Relaxed point defects in BiMgO3 (R3)

Each is one defect in a periodic cell, named by the atoms that it adds and removes. Nearby atoms may have rearranged, and its site needn't be the most stable one. Unless it was free, the lattice is the bulk crystal's, which may come from another functional.

One Mg vacancy (Bi12Mg11O36, charge -2), loosely relaxed in r2SCAN:
59
Lattice="5.542 -6.3994 -4.7386 -2.771 7.9992 -4.7386 5.542 6.3994 4.7386" pbc="T T T"
O 4.315 1.538 -6.764
O 4.415 -1.655 -6.574
O 4.67 5.185 -6.644
O 1.732 3.168 -6.52
Bi -0.003 6.309 -5.631
Bi 2.673 1.6 -5.48
Bi 5.608 6.65 -5.407
Bi 5.606 3.26 -5.236
Bi 2.78 -1.606 -4.706
Bi 2.598 8.182 -4.561
O 5.995 -1.556 -4.166
O -1.631 5.966 -4.217
O 0.203 7.815 -4.154
Bi -2.069 8.195 -4.205
O 4.057 -3.466 -4.082
O 6.608 1.548 -4.143
O 3.439 3.085 -4.125
O 6.427 5.023 -4.141
O 1.024 5.194 -4.118
O 3.677 0.398 -4.035
O 1.148 1.362 -4.006
O 4.014 6.386 -3.994
O 6.389 7.812 -3.885
Mg 5.512 0.128 -3.154
Mg 8.23 4.738 -3.206
Mg 5.658 9.55 -3.173
Mg 2.818 4.834 -3.073
Mg 5.482 -3.058 -2.603
Mg -0.01 6.315 -2.642
Mg 2.758 1.615 -2.546
Mg 8.317 1.647 -2.509
Mg 5.554 6.381 -2.502
O 1.919 6.395 -1.968
O 4.791 11.008 -1.85
O 4.602 -1.38 -1.824
O 1.645 -0.094 -1.759
O 4.737 1.49 -1.765
O 1.866 3.354 -1.849
O 7.444 3.401 -1.752
O 4.502 4.776 -1.805
O 1.986 9.417 -1.777
O 7.461 6.218 -1.676
O 7.193 0.125 -1.642
O 4.729 8.104 -1.615
Bi 0.007 3.25 -0.882
Bi 5.534 3.257 -0.877
Bi 2.793 7.783 -0.732
Bi 5.457 9.57 0.081
O 6.675 1.913 0.591
O 4.207 2.67 0.633
O 1.198 2.381 0.676
O 6.141 4.631 0.698
O 3.341 9.373 0.721
Bi 2.693 4.267 0.776
O 3.594 6.651 0.822
Mg 5.471 6.35 1.725
Mg 5.622 3.072 2.114
O 4.431 4.809 2.724
O 4.748 7.957 2.934

One Bi vacancy (Bi11Mg12O36, charge +1), loosely relaxed in r2SCAN:
59
Lattice="5.542 -6.3994 -4.7386 -2.771 7.9992 -4.7386 5.542 6.3994 4.7386" pbc="T T T"
Bi 2.803 1.621 -9.258
O 1.519 3.326 -6.658
O 4.871 1.847 -6.575
O 4.428 -1.555 -6.48
O 4.738 4.623 -6.499
Bi -0.052 6.376 -5.596
Bi 5.557 6.328 -5.524
Bi 2.742 -1.282 -5.026
Bi 5.302 3.041 -4.981
Bi 0.269 3.097 -5.027
Bi 2.772 7.973 -4.687
O 3.758 -3.032 -4.187
O 6.399 4.75 -4.22
O 6.652 1.61 -4.063
O 0.927 4.918 -4.118
O -1.541 6.131 -4.077
O 0.575 7.766 -4.094
O 6.426 -4.34 -4.018
O 6.117 -1.709 -4.045
O 4.02 6.131 -4.041
O 6.123 7.752 -4.025
O 3.649 0.131 -3.891
O 0.991 1.584 -3.884
O 3.61 3.112 -3.871
Mg 8.319 4.683 -3.299
Mg 0.034 9.58 -3.26
Mg 5.557 9.745 -3.303
Mg 5.488 -0.038 -3.099
Mg 2.82 4.781 -3.112
Mg 2.74 1.6 -2.804
Mg 5.516 -3.157 -2.508
Mg 5.546 6.383 -2.491
Mg -0.024 6.451 -2.542
Mg 8.326 1.539 -2.435
O 7.462 6.028 -1.94
O 7.526 3.316 -1.776
O 1.76 9.558 -1.751
O 7.208 -0.112 -1.736
O 1.599 -0.024 -1.683
O 4.789 1.434 -1.723
O 1.882 3.425 -1.709
O 2.018 6.322 -1.738
O 4.711 8.163 -1.723
O 4.692 11.031 -1.734
O 4.687 -1.458 -1.622
O 4.48 4.797 -1.628
Bi 5.609 3.187 -0.865
Bi -0.041 3.26 -0.807
Bi 2.806 8.049 -0.759
Bi 2.775 4.773 0.046
O 6.539 1.997 0.63
O 6.364 4.751 0.618
O 3.755 9.477 0.588
O 4.083 2.993 0.683
O 3.628 6.804 0.781
Mg 5.495 6.479 1.697
Mg 5.568 3.188 2.165
O 4.658 4.946 3.006
O 4.656 7.867 3.204

One Bi vacancy (Bi11Mg12O36, charge +3), loosely relaxed in r2SCAN:
59
Lattice="5.542 -6.3994 -4.7386 -2.771 7.9992 -4.7386 5.542 6.3994 4.7386" pbc="T T T"
O 4.987 1.857 -6.489
O 1.453 3.425 -6.474
O 4.421 -1.733 -6.391
O 4.836 4.802 -6.373
Bi 2.752 1.603 -6.019
Bi 5.813 6.539 -5.485
Bi -0.27 6.571 -5.484
Bi 5.522 3.252 -4.977
Bi 0.033 3.289 -4.891
O 3.595 0.212 -4.228
O 3.785 -3.241 -4.056
O 6.083 -1.714 -4.052
O 1.116 1.65 -4.144
O 6.667 1.662 -4.051
O 3.624 3.05 -4.109
O 6.427 4.942 -4.062
O 0.876 7.824 -4.063
O 0.883 4.998 -4.006
O 3.851 6.326 -4.043
O 6.247 7.698 -3.857
O 6.403 -4.385 -3.826
O -1.491 6.383 -3.834
Mg 5.444 0.044 -3.334
Mg 8.37 4.871 -3.263
Mg -0.026 9.515 -3.34
Mg 5.585 9.518 -3.275
Mg 2.781 4.748 -3.117
Mg 2.765 1.613 -2.744
Mg 5.501 -3.068 -2.498
Mg 8.331 1.646 -2.527
Mg 0.07 6.304 -2.469
Mg 5.495 6.335 -2.488
O 1.778 0.042 -1.945
O 4.783 1.361 -1.787
O 4.562 -1.385 -1.662
O 7.212 -0.071 -1.704
O 1.922 3.335 -1.68
O 7.472 3.281 -1.685
O 4.441 4.726 -1.706
O 7.413 5.961 -1.729
O 1.998 6.242 -1.653
O 4.712 8.222 -1.672
O 1.745 9.624 -1.642
O 4.6 11.118 -1.595
Bi 5.535 3.137 -0.864
Bi 2.801 8.002 -0.799
Bi 0.026 2.986 -0.711
Bi 5.562 -0.114 -0.228
Bi 8.333 4.793 -0.191
Bi 2.72 4.739 0.101
O 6.438 1.647 0.608
O 4.063 2.901 0.628
O 3.589 9.528 0.637
O 6.384 4.492 0.654
O 3.603 6.792 0.731
Mg 5.518 6.523 1.818
Mg 5.525 3.159 2.163
O 4.622 4.886 2.716
O 4.627 7.941 2.958

One Bi vacancy (Bi11Mg12O36, charge -1), loosely relaxed in r2SCAN:
59
Lattice="5.542 -6.3994 -4.7386 -2.771 7.9992 -4.7386 5.542 6.3994 4.7386" pbc="T T T"
O 4.714 1.819 -6.515
O 4.456 -1.757 -6.409
O 1.643 3.209 -6.428
O 4.806 4.84 -6.366
Bi 2.779 1.637 -5.641
Bi -0.192 6.422 -5.487
Bi 5.787 6.557 -5.487
Bi 5.53 3.264 -4.757
Bi 2.848 -1.556 -4.682
Bi -0.009 3.17 -4.612
O 3.845 0.461 -4.178
O 1.268 1.326 -4.114
O 6.782 1.374 -4.059
O 3.337 3.113 -4.093
O 0.948 5.193 -4.068
O 0.839 7.896 -4.115
O 3.938 -3.434 -4.018
O 6.075 -1.74 -4.044
O 6.453 5.198 -3.991
O 3.818 6.387 -4.04
O 6.15 7.867 -3.972
O 6.539 -4.393 -3.938
O -1.512 6.277 -3.922
Mg 5.563 0.021 -3.276
Mg 8.311 4.903 -3.176
Mg -0.005 9.53 -3.221
Mg 2.723 4.831 -3.143
Mg 5.574 9.558 -3.124
Mg 2.784 1.593 -2.659
Mg 8.308 1.688 -2.623
Mg 5.588 -3.179 -2.537
Mg -0.018 6.297 -2.496
Mg 5.568 6.463 -2.535
O 1.878 -0.14 -2.028
O 4.79 1.412 -1.771
O 4.446 4.758 -1.822
O 1.66 9.523 -1.782
O 4.65 -1.381 -1.694
O 7.177 -0.025 -1.707
O 1.863 3.342 -1.742
O 7.403 3.357 -1.731
O 1.94 6.241 -1.701
O 7.537 6.26 -1.727
O 4.676 8.177 -1.695
O 4.692 11.045 -1.743
Bi 5.516 3.22 -0.842
Bi 2.764 7.99 -0.816
Bi -0.008 2.963 -0.729
Bi 5.543 -0.06 -0.213
Bi 2.692 4.751 0.06
O 6.412 1.693 0.623
O 3.982 2.882 0.584
O 3.267 9.531 0.62
O 6.145 4.522 0.674
O 3.731 6.76 0.65
Mg 5.558 6.373 1.706
Mg 5.494 3.121 2.142
O 4.612 4.858 2.74
O 4.712 7.997 2.721

One Bi vacancy (Bi11Mg12O36, charge -3), loosely relaxed in r2SCAN:
59
Lattice="5.542 -6.3994 -4.7386 -2.771 7.9992 -4.7386 5.542 6.3994 4.7386" pbc="T T T"
Bi 2.742 1.611 -7.905
O 4.56 1.71 -6.711
O 1.747 3.121 -6.693
O 4.691 4.662 -6.585
O 4.451 -1.534 -6.523
Bi -0.075 6.393 -5.56
Bi 5.314 -3.199 -5.544
Bi 5.664 6.24 -5.549
Bi 4.923 2.702 -4.753
Bi 0.572 2.904 -4.794
Bi 2.621 -0.783 -4.696
Bi 2.766 8.008 -4.73
O 1.273 0.993 -4.056
O 6.818 1.368 -4.069
O 6.445 5.036 -4.061
O 4.038 6.242 -4.067
O -1.765 6.369 -4.052
O 0.538 7.856 -4.126
O 6.383 -4.662 -4.014
O 3.917 -3.235 -4.022
O 6.16 -1.795 -4.047
O 4.087 0.713 -4.047
O 2.948 3.208 -3.99
O 0.89 5.217 -4.049
O 6.353 7.882 -4.032
Mg 8.289 4.701 -3.198
Mg 0.053 9.594 -3.168
Mg 5.543 9.746 -3.18
Mg 5.671 -0.043 -3.109
Mg 2.749 4.937 -3.129
Mg 2.754 1.639 -2.678
Mg 5.521 -3.105 -2.579
Mg 8.329 1.609 -2.605
Mg 0.061 6.374 -2.563
Mg 5.498 6.353 -2.598
O 1.925 -0.197 -2.085
O 7.5 6.396 -1.964
O 7.452 3.351 -1.869
O 1.793 9.465 -1.947
O 4.843 1.541 -1.78
O 4.444 4.742 -1.775
O 2.028 6.34 -1.766
O 4.736 8.133 -1.792
O 4.715 11.097 -1.767
O 4.688 -1.425 -1.687
O 7.308 -0.126 -1.688
O 1.712 3.306 -1.666
Bi 5.664 3.234 -0.85
Bi 2.843 8.111 -0.775
Bi 2.804 4.773 0.016
O 6.585 1.972 0.627
O 4.004 2.897 0.567
O 6.081 4.669 0.627
O 3.541 9.484 0.637
O 3.758 6.754 0.664
Mg 5.469 6.368 1.793
Mg 5.568 3.145 2.092
O 4.579 4.8 2.771
O 4.658 7.954 2.89

One Bi vacancy (Bi11Mg12O36, charge -5), loosely relaxed in r2SCAN:
59
Lattice="5.542 -6.3994 -4.7386 -2.771 7.9992 -4.7386 5.542 6.3994 4.7386" pbc="T T T"
Bi 2.75 1.613 -8.053
O 4.689 1.745 -6.69
O 1.698 3.209 -6.687
O 4.709 4.727 -6.586
O 4.48 -1.573 -6.507
Bi 5.37 -3.217 -5.519
Bi 5.652 6.294 -5.523
Bi -0.101 6.361 -5.549
Bi 4.953 2.679 -4.769
Bi 0.716 2.948 -4.779
Bi 2.608 -0.788 -4.741
Bi 2.769 7.953 -4.708
O 3.915 -3.271 -4.051
O 6.121 -1.69 -4.058
O 4.084 0.737 -4.056
O 1.297 0.962 -4.062
O 6.801 1.371 -4.085
O 6.47 5.056 -4.083
O 0.991 5.233 -4.069
O 3.975 6.142 -4.074
O 6.099 7.845 -4.056
O 0.552 7.873 -4.144
O 6.49 -4.391 -4.045
O 2.899 3.178 -4.032
O -1.597 6.164 -4.047
Mg 8.291 4.695 -3.187
Mg 0.053 9.618 -3.164
Mg 5.524 9.725 -3.177
Mg 5.647 -0.008 -3.09
Mg 2.747 4.889 -3.091
Mg 2.767 1.61 -2.676
Mg 5.525 -3.088 -2.603
Mg 8.336 1.602 -2.597
Mg 5.492 6.334 -2.614
Mg 0.048 6.363 -2.584
O 1.888 -0.157 -1.997
O 7.43 3.307 -1.862
O 7.46 6.278 -1.946
O 1.812 9.489 -1.926
O 4.801 1.539 -1.762
O 4.437 4.717 -1.776
O 4.699 8.095 -1.8
O 4.698 11.101 -1.812
O 4.671 -1.404 -1.699
O 7.27 -0.108 -1.729
O 1.747 3.363 -1.72
O 2.028 6.335 -1.742
Bi 5.645 3.224 -0.834
Bi 2.862 8.116 -0.765
Bi 2.754 4.777 0.042
O 6.555 1.973 0.633
O 4.016 2.921 0.598
O 6.086 4.678 0.624
O 3.74 6.732 0.692
O 3.491 9.45 0.686
Mg 5.481 6.369 1.8
Mg 5.561 3.166 2.105
O 4.599 4.826 2.814
O 4.675 7.93 2.92

One Bi vacancy (Bi11Mg12O36, charge -4, atomic moments summing to 0.9 μB), loosely relaxed in r2SCAN:
59
Lattice="5.542 -6.3994 -4.7386 -2.771 7.9992 -4.7386 5.542 6.3994 4.7386" pbc="T T T"
Bi 2.748 1.609 -7.996
O 4.625 1.732 -6.701
O 1.719 3.162 -6.698
O 4.697 4.693 -6.58
O 4.468 -1.552 -6.513
Bi -0.089 6.375 -5.555
Bi 5.346 -3.205 -5.532
Bi 5.658 6.267 -5.535
Bi 4.935 2.69 -4.766
Bi 0.656 2.922 -4.793
Bi 2.617 -0.781 -4.731
Bi 2.763 7.979 -4.717
O 6.144 -1.741 -4.051
O 4.084 0.723 -4.05
O 1.286 0.976 -4.06
O 6.81 1.37 -4.075
O 6.456 5.047 -4.069
O 0.942 5.225 -4.059
O -1.666 6.245 -4.052
O 4.003 6.191 -4.068
O 0.542 7.865 -4.135
O 6.444 -4.502 -4.028
O 3.916 -3.252 -4.039
O 2.917 3.19 -4.017
O 6.203 7.858 -4.042
Mg 8.287 4.696 -3.191
Mg 0.056 9.606 -3.16
Mg 5.534 9.739 -3.179
Mg 5.66 -0.024 -3.1
Mg 2.744 4.909 -3.109
Mg 2.758 1.624 -2.677
Mg 5.522 -3.096 -2.592
Mg 8.334 1.606 -2.599
Mg 5.495 6.342 -2.603
Mg 0.055 6.372 -2.575
O 1.903 -0.174 -2.034
O 7.483 6.339 -1.958
O 7.443 3.329 -1.863
O 1.804 9.479 -1.937
O 4.822 1.539 -1.771
O 4.439 4.727 -1.776
O 2.027 6.338 -1.753
O 4.718 8.112 -1.79
O 4.708 11.098 -1.791
O 4.678 -1.415 -1.695
O 7.285 -0.118 -1.707
O 1.731 3.337 -1.698
Bi 5.654 3.228 -0.842
Bi 2.852 8.115 -0.767
Bi 2.783 4.78 0.029
O 6.57 1.971 0.631
O 4.01 2.908 0.584
O 6.084 4.673 0.625
O 3.749 6.743 0.682
O 3.515 9.467 0.665
Mg 5.477 6.369 1.797
Mg 5.564 3.157 2.099
O 4.59 4.815 2.795
O 4.667 7.939 2.912

One O vacancy (Bi12Mg12O35, charge +4), loosely relaxed in r2SCAN:
59
Lattice="5.542 -6.3994 -4.7386 -2.771 7.9992 -4.7386 5.542 6.3994 4.7386" pbc="T T T"
O 4.498 -1.685 -6.62
O 1.686 3.177 -6.576
O 4.657 1.839 -6.49
O 4.825 4.642 -6.475
Bi 2.724 1.606 -5.585
Bi -0.009 6.405 -5.573
Bi 5.55 6.45 -5.529
Bi 5.555 3.191 -4.959
Bi 2.829 -1.634 -4.749
Bi -0.034 3.3 -4.682
Bi -2.713 8.013 -4.719
Bi 2.729 7.992 -4.729
O 6.447 -4.317 -4.076
O 5.757 -1.81 -4.062
O 3.638 0.336 -4.114
O 1.255 1.507 -4.054
O 6.565 1.544 -4.106
O 3.622 3.089 -4.139
O 6.409 4.907 -4.081
O 1.037 5.209 -4.082
O -1.567 6.109 -4.111
O 4.026 6.162 -4.083
O 0.509 7.884 -4.088
O 6.191 7.749 -3.968
Mg 0.004 9.652 -3.301
Mg 5.448 0.022 -3.174
Mg 8.302 4.736 -3.189
Mg 2.827 4.817 -3.17
Mg 5.404 9.388 -3.025
Mg 2.809 1.559 -2.558
Mg 0.024 6.406 -2.62
Mg 5.66 -3.156 -2.463
Mg 8.301 1.626 -2.517
Mg 5.496 6.322 -2.504
O 2.009 3.367 -1.86
O 4.642 -1.409 -1.755
O 7.199 -0.072 -1.799
O 1.656 -0.039 -1.769
O 7.444 3.374 -1.752
O 4.806 11.071 -1.819
O 4.743 1.475 -1.732
O 7.559 6.149 -1.661
O 1.968 6.296 -1.716
O 4.651 8.094 -1.701
O 1.613 9.543 -1.728
O 4.397 4.778 -1.618
Bi 0.166 3.282 -0.95
Bi 5.584 3.183 -0.809
Bi 2.775 7.985 -0.795
Bi 2.838 4.811 0.057
O 6.24 4.721 0.631
O 6.562 1.959 0.666
O 4.065 3.047 0.705
O 3.686 6.754 0.74
O 3.312 9.405 0.666
Mg 5.581 6.427 1.547
Mg 5.6 3.262 2.163
O 4.662 4.999 3.023
O 4.689 7.979 3.113

One O vacancy (Bi12Mg12O35, charge -4), loosely relaxed in r2SCAN:
59
Lattice="5.542 -6.3994 -4.7386 -2.771 7.9992 -4.7386 5.542 6.3994 4.7386" pbc="T T T"
O 1.481 3.512 -6.7
O 4.431 -1.255 -6.51
O 4.924 1.869 -6.452
O 4.803 4.701 -6.447
Bi 2.745 1.543 -5.794
Bi -0.05 6.383 -5.578
Bi 5.62 6.404 -5.46
Bi 0.144 3.234 -4.751
Bi 2.772 -1.623 -4.705
Bi 5.461 3.147 -4.728
O 3.675 0.382 -4.154
O 1.155 1.393 -4.055
O 3.294 3.109 -4.136
O -1.554 6.149 -4.109
O 4.036 6.18 -4.069
O 0.475 7.927 -4.144
O 5.966 -1.762 -3.967
O 6.778 1.361 -3.967
O 6.553 5.165 -3.984
O 1.025 5.273 -4.046
O 6.179 7.888 -3.952
O 6.481 -4.403 -3.928
Mg 5.45 -0.023 -3.191
Mg 8.39 4.748 -3.078
Mg 2.786 4.853 -3.14
Mg 0.024 9.631 -3.139
Mg 5.365 9.49 -3.011
Mg 2.753 1.591 -2.701
Mg 0.033 6.54 -2.606
Mg 5.678 -3.138 -2.483
Mg 8.408 1.484 -2.527
Mg 5.485 6.324 -2.491
O 4.593 -1.486 -1.778
O 1.692 -0.05 -1.812
O 4.656 1.259 -1.797
O 1.907 3.405 -1.822
O 1.919 6.397 -1.784
O 1.795 9.568 -1.778
O 4.63 11.132 -1.82
O 7.251 -0.105 -1.705
O 4.227 4.945 -1.691
O 4.681 8.124 -1.692
O 7.953 3.218 -1.629
O 7.315 5.857 -1.56
Bi 5.67 3.217 -1.042
Bi -0.067 3.365 -0.96
Bi 2.765 8.001 -0.762
Bi 0.054 0.145 -0.014
Bi 5.464 0.076 -0.038
Bi 2.831 4.701 0.016
O 4.02 2.921 0.618
O 6.562 1.928 0.651
O 6.172 4.676 0.697
O 3.742 6.713 0.655
O 3.458 9.412 0.681
Mg 5.541 6.372 1.572
Mg 5.535 3.193 2.03
O 4.61 4.841 2.913
O 4.705 7.581 3.006

One O vacancy (Bi12Mg12O35, charge -3, atomic moments summing to 0.9 μB), loosely relaxed in r2SCAN:
59
Lattice="5.542 -6.3994 -4.7386 -2.771 7.9992 -4.7386 5.542 6.3994 4.7386" pbc="T T T"
O 1.498 3.511 -6.688
O 4.401 -1.328 -6.517
O 4.922 1.845 -6.435
O 4.811 4.7 -6.443
Bi 2.74 1.583 -5.792
Bi -0.05 6.401 -5.565
Bi 5.621 6.406 -5.468
Bi 2.797 -1.558 -4.74
Bi 5.49 3.143 -4.708
Bi 0.12 3.237 -4.737
O 3.307 3.097 -4.154
O 3.674 0.373 -4.137
O 1.156 1.409 -4.054
O -1.55 6.161 -4.098
O 4.029 6.173 -4.061
O 0.512 7.916 -4.132
O 5.964 -1.769 -3.984
O 6.779 1.32 -4.014
O 6.557 5.191 -4.003
O 1.024 5.261 -4.049
O 6.165 7.898 -3.966
O 6.487 -4.405 -3.934
Mg 5.464 -0.02 -3.192
Mg 2.798 4.82 -3.155
Mg 8.359 4.77 -3.112
Mg 0.025 9.61 -3.129
Mg 5.38 9.505 -3.005
Mg 2.749 1.61 -2.712
Mg 8.363 1.47 -2.557
Mg 0.031 6.507 -2.593
Mg 5.685 -3.133 -2.48
Mg 5.508 6.327 -2.504
O 4.604 -1.437 -1.768
O 1.695 -0.033 -1.809
O 4.713 1.364 -1.809
O 1.922 3.399 -1.821
O 1.967 6.339 -1.778
O 1.796 9.562 -1.768
O 4.638 11.149 -1.813
O 7.239 -0.119 -1.719
O 7.724 3.215 -1.709
O 4.312 4.85 -1.704
O 4.679 8.122 -1.705
O 7.332 5.908 -1.575
Bi -0.036 3.304 -0.964
Bi 5.635 3.212 -0.936
Bi 2.779 7.995 -0.771
Bi 5.501 0.019 -0.013
Bi 0.038 0.134 -0.011
Bi 2.79 4.723 0.031
O 4.022 2.939 0.643
O 3.746 6.699 0.636
O 6.56 1.947 0.661
O 6.18 4.678 0.687
O 3.439 9.407 0.699
Mg 5.534 6.391 1.574
Mg 5.536 3.204 2.083
O 4.624 4.862 2.918
O 4.66 7.611 3.008

One interstitial Mg atom (Bi12Mg13O36, charge +2), loosely relaxed in r2SCAN:
61
Lattice="5.542 -6.3994 -4.7386 -2.771 7.9992 -4.7386 5.542 6.3994 4.7386" pbc="T T T"
Bi 2.85 1.521 -9.352
O 4.46 -1.698 -6.461
O 4.775 4.712 -6.463
O 4.623 1.807 -6.427
O 1.672 3.21 -6.29
Bi 0.005 6.363 -5.475
Bi 5.553 6.402 -5.481
Bi 2.764 1.633 -5.434
Bi 5.574 3.191 -4.698
Bi 2.792 -1.518 -4.623
Bi 2.692 7.991 -4.632
Bi -0.023 3.198 -4.45
O 6.729 1.267 -4.178
O 6.502 -4.437 -4.002
O 3.904 -3.558 -4.022
O 6.051 -1.762 -3.979
O 3.734 0.381 -3.966
O 3.424 3.05 -3.971
O 1.001 5.17 -4.011
O 6.541 5.262 -3.973
O -1.529 6.132 -3.963
O 4.004 6.201 -4.03
O 0.526 7.851 -4.005
O 6.079 8.013 -4.048
O 1.231 1.37 -3.94
Mg 5.533 0.012 -3.11
Mg 2.809 4.795 -3.145
Mg 8.312 4.78 -3.103
Mg 0.001 9.617 -3.134
Mg 8.257 1.574 -2.896
Mg 5.567 9.615 -2.724
Mg 5.553 -3.201 -2.481
Mg 2.778 1.59 -2.469
Mg -0.003 6.395 -2.492
Mg 5.554 6.408 -2.5
O 2.02 6.251 -1.785
O 1.706 9.51 -1.844
O 4.66 -1.407 -1.681
O 1.649 -0.086 -1.666
O 7.346 0.103 -1.653
O 4.774 1.469 -1.686
O 7.484 3.18 -1.677
O 1.844 3.35 -1.722
O 4.463 4.737 -1.713
O 7.538 6.287 -1.651
O 4.728 8.152 -1.648
O 4.706 11.069 -1.621
Bi 2.783 7.983 -0.907
Bi 5.539 3.207 -0.771
Bi -0.004 3.194 -0.727
Mg 8.324 1.606 -0.452
Bi 2.769 4.811 0.041
O 3.776 6.776 0.621
O 3.22 9.473 0.601
O 6.668 1.966 0.68
O 4.03 2.965 0.705
O 6.141 4.655 0.717
Mg 5.514 6.379 1.627
Mg 5.557 3.217 2.221
O 4.649 4.985 3.031
O 4.537 7.938 3.067

One interstitial Bi atom (Bi13Mg12O36, charge +1), loosely relaxed in r2SCAN:
61
Lattice="5.542 -6.3994 -4.7386 -2.771 7.9992 -4.7386 5.542 6.3994 4.7386" pbc="T T T"
Bi 2.764 1.603 -9.401
O 4.634 1.781 -6.552
O 4.519 -1.685 -6.536
O 4.462 4.692 -6.371
O 1.819 3.376 -6.281
Bi 2.852 1.633 -5.51
Bi -0.036 6.39 -5.533
Mg 2.749 4.785 -5.08
Bi 5.587 6.512 -4.916
Bi 2.73 8.035 -4.674
Bi 2.849 -1.583 -4.576
Bi 5.617 3.296 -4.642
Bi 0.041 3.162 -4.41
O 6.036 -1.762 -4.168
O 0.56 7.963 -4.168
O 3.963 -3.609 -4.08
O 6.841 4.979 -4.138
O 3.787 0.51 -3.965
O 6.78 1.47 -3.956
O 3.162 3.125 -3.955
O 1.054 5.251 -4.022
O -1.519 6.208 -4.021
O 3.698 5.928 -3.804
O 6.397 7.825 -3.329
Mg 5.56 0.053 -3.137
Mg -0.034 9.598 -3.092
Mg 8.407 4.773 -3.021
Mg 5.535 9.623 -2.926
Mg 5.527 -3.256 -2.838
Mg -0.077 6.472 -2.571
Mg 2.842 1.492 -2.462
Mg 8.198 1.682 -2.342
O 1.373 2.872 -2.243
Bi 2.844 4.826 -2.181
O 1.714 -0.09 -1.817
O 7.163 0.01 -1.839
O 5.046 4.802 -1.83
O 1.765 6.711 -1.842
O 4.683 -1.616 -1.684
O 4.746 1.533 -1.615
O 7.814 6.178 -1.61
Mg 5.817 6.673 -1.616
O 4.572 8.312 -1.615
O 1.602 9.612 -1.62
O 4.72 11.065 -1.633
O 7.519 3.37 -1.496
Bi -0.102 3.108 -0.86
Bi 2.756 8.067 -0.665
Bi 5.605 3.229 -0.615
O 6.538 7.492 0.213
O 3.826 6.508 0.377
O 1.01 1.928 0.603
O 3.94 3.035 0.719
O 6.247 4.625 0.814
O 6.459 1.912 0.854
O 3.411 9.359 0.903
Bi 2.733 4.863 1.41
Mg 5.543 6.345 1.648
Mg 5.527 3.206 2.361
O 4.536 4.959 2.881
O 4.601 7.754 3.003

One interstitial Bi atom (Bi13Mg12O36, charge +3), loosely relaxed in r2SCAN:
61
Lattice="5.542 -6.3994 -4.7386 -2.771 7.9992 -4.7386 5.542 6.3994 4.7386" pbc="T T T"
Bi 2.721 1.596 -8.42
O 4.396 1.665 -6.615
O 1.815 2.972 -6.581
O 4.699 4.559 -6.465
O 4.376 -1.545 -6.211
Bi 5.438 6.334 -5.574
Bi 2.755 1.587 -5.289
Bi 0.022 6.292 -5.348
Bi 5.55 3.205 -4.677
Bi 2.759 7.987 -4.656
Bi 2.887 -1.666 -4.463
O 3.868 6.057 -4.098
O 5.983 7.842 -4.129
O 3.831 0.363 -3.965
O 6.781 1.338 -4.01
O 6.429 5.115 -4.012
O -1.603 6.104 -3.95
O 4.047 -3.497 -3.923
O 6.142 -1.812 -3.877
O 1.15 1.191 -3.946
O 3.307 3.033 -3.864
O 0.633 7.734 -3.897
O 0.85 5.023 -3.818
Mg 5.607 -0.013 -3.079
Mg 0.014 9.528 -3.146
Mg 2.698 4.772 -3.02
Mg 8.208 4.8 -3.013
Mg 5.516 9.565 -3.031
Mg 5.393 6.369 -2.838
Mg 8.207 1.717 -2.539
Mg 2.744 10.973 -2.45
Mg 5.52 -3.206 -2.393
Mg -0.042 6.337 -2.389
Mg 2.972 1.622 -2.331
O 2.117 -0.14 -1.76
O 7.264 -0.09 -1.8
O 1.609 9.399 -1.754
O 4.896 1.501 -1.709
O 7.29 6.398 -1.663
O 4.662 7.942 -1.669
O 4.683 -1.496 -1.561
O 7.445 3.429 -1.637
O 4.567 4.895 -1.569
O 1.945 6.172 -1.616
O 4.771 10.99 -1.588
O 1.966 3.413 -1.548
Bi 2.71 7.911 -0.777
Bi 5.597 3.203 -0.702
Bi 0.027 3.251 -0.679
Mg 5.549 6.396 -0.4
Bi 2.782 4.715 0.217
Bi 5.332 9.562 0.313
O 1.036 1.843 0.571
O 3.992 2.845 0.642
O 3.168 9.543 0.615
O 3.901 6.842 0.719
O 6.568 2.062 0.799
O 6.024 4.814 0.764
Bi 5.545 6.368 2.388
O 4.659 8.509 2.636
O 4.449 4.514 2.938

One interstitial Bi atom (Bi13Mg12O36, charge +5), loosely relaxed in r2SCAN:
61
Lattice="5.542 -6.3994 -4.7386 -2.771 7.9992 -4.7386 5.542 6.3994 4.7386" pbc="T T T"
O 4.394 -1.651 -6.588
O 1.621 3.077 -6.61
O 4.634 1.833 -6.492
O 5.161 4.747 -6.503
Bi 2.776 1.551 -5.6
Bi -0.042 6.443 -5.589
Bi 5.816 6.498 -5.544
Bi 3.038 4.81 -5.409
Bi 5.842 3.167 -4.683
O 3.67 -3.399 -4.381
O 5.896 -1.722 -4.251
O 3.647 0.149 -4.164
O 1.223 5.22 -4.155
O 6.425 -4.289 -4.076
O 1.276 1.396 -4.134
O 3.383 3.088 -4.092
O 6.638 5.222 -4.079
O 0.627 7.932 -4.106
O 6.83 1.272 -4.036
O 4.049 6.03 -3.992
O -1.411 6.184 -4.044
O 6.143 7.895 -4.039
Mg 8.41 4.813 -3.326
Mg 5.496 -0.017 -3.237
Mg 5.423 9.57 -3.191
Mg 0.018 9.657 -3.185
Mg 5.061 -3.129 -3.113
Mg 2.832 4.83 -2.662
Mg 2.771 1.575 -2.551
Mg 8.363 1.561 -2.568
Mg 0.059 6.528 -2.569
Mg 5.599 6.368 -2.546
O 4.51 -1.457 -1.958
O 7.35 -0.23 -1.904
O 4.778 1.465 -1.769
O 7.391 3.419 -1.791
O 7.588 6.201 -1.789
O 1.692 0.039 -1.709
O 2.022 3.306 -1.706
O 4.697 8.164 -1.73
O 1.728 9.427 -1.72
O 4.784 11.052 -1.727
O 4.499 4.854 -1.56
O 1.911 6.225 -1.626
Bi 0.098 3.229 -1.038
Bi 5.51 3.232 -0.789
Bi 2.839 7.882 -0.794
Bi 8.324 4.775 -0.281
Bi 5.526 0.096 -0.034
Bi 5.476 9.571 -0.003
Bi 0.112 0.086 0.053
Bi 2.702 4.836 0.411
O 6.449 4.667 0.638
O 6.427 1.939 0.678
O 3.856 6.733 0.696
O 3.324 9.404 0.658
O 4.079 3.073 0.751
Mg 5.679 6.383 1.559
Mg 5.586 3.138 2.252
O 4.867 5.005 2.949
O 4.823 7.872 2.96
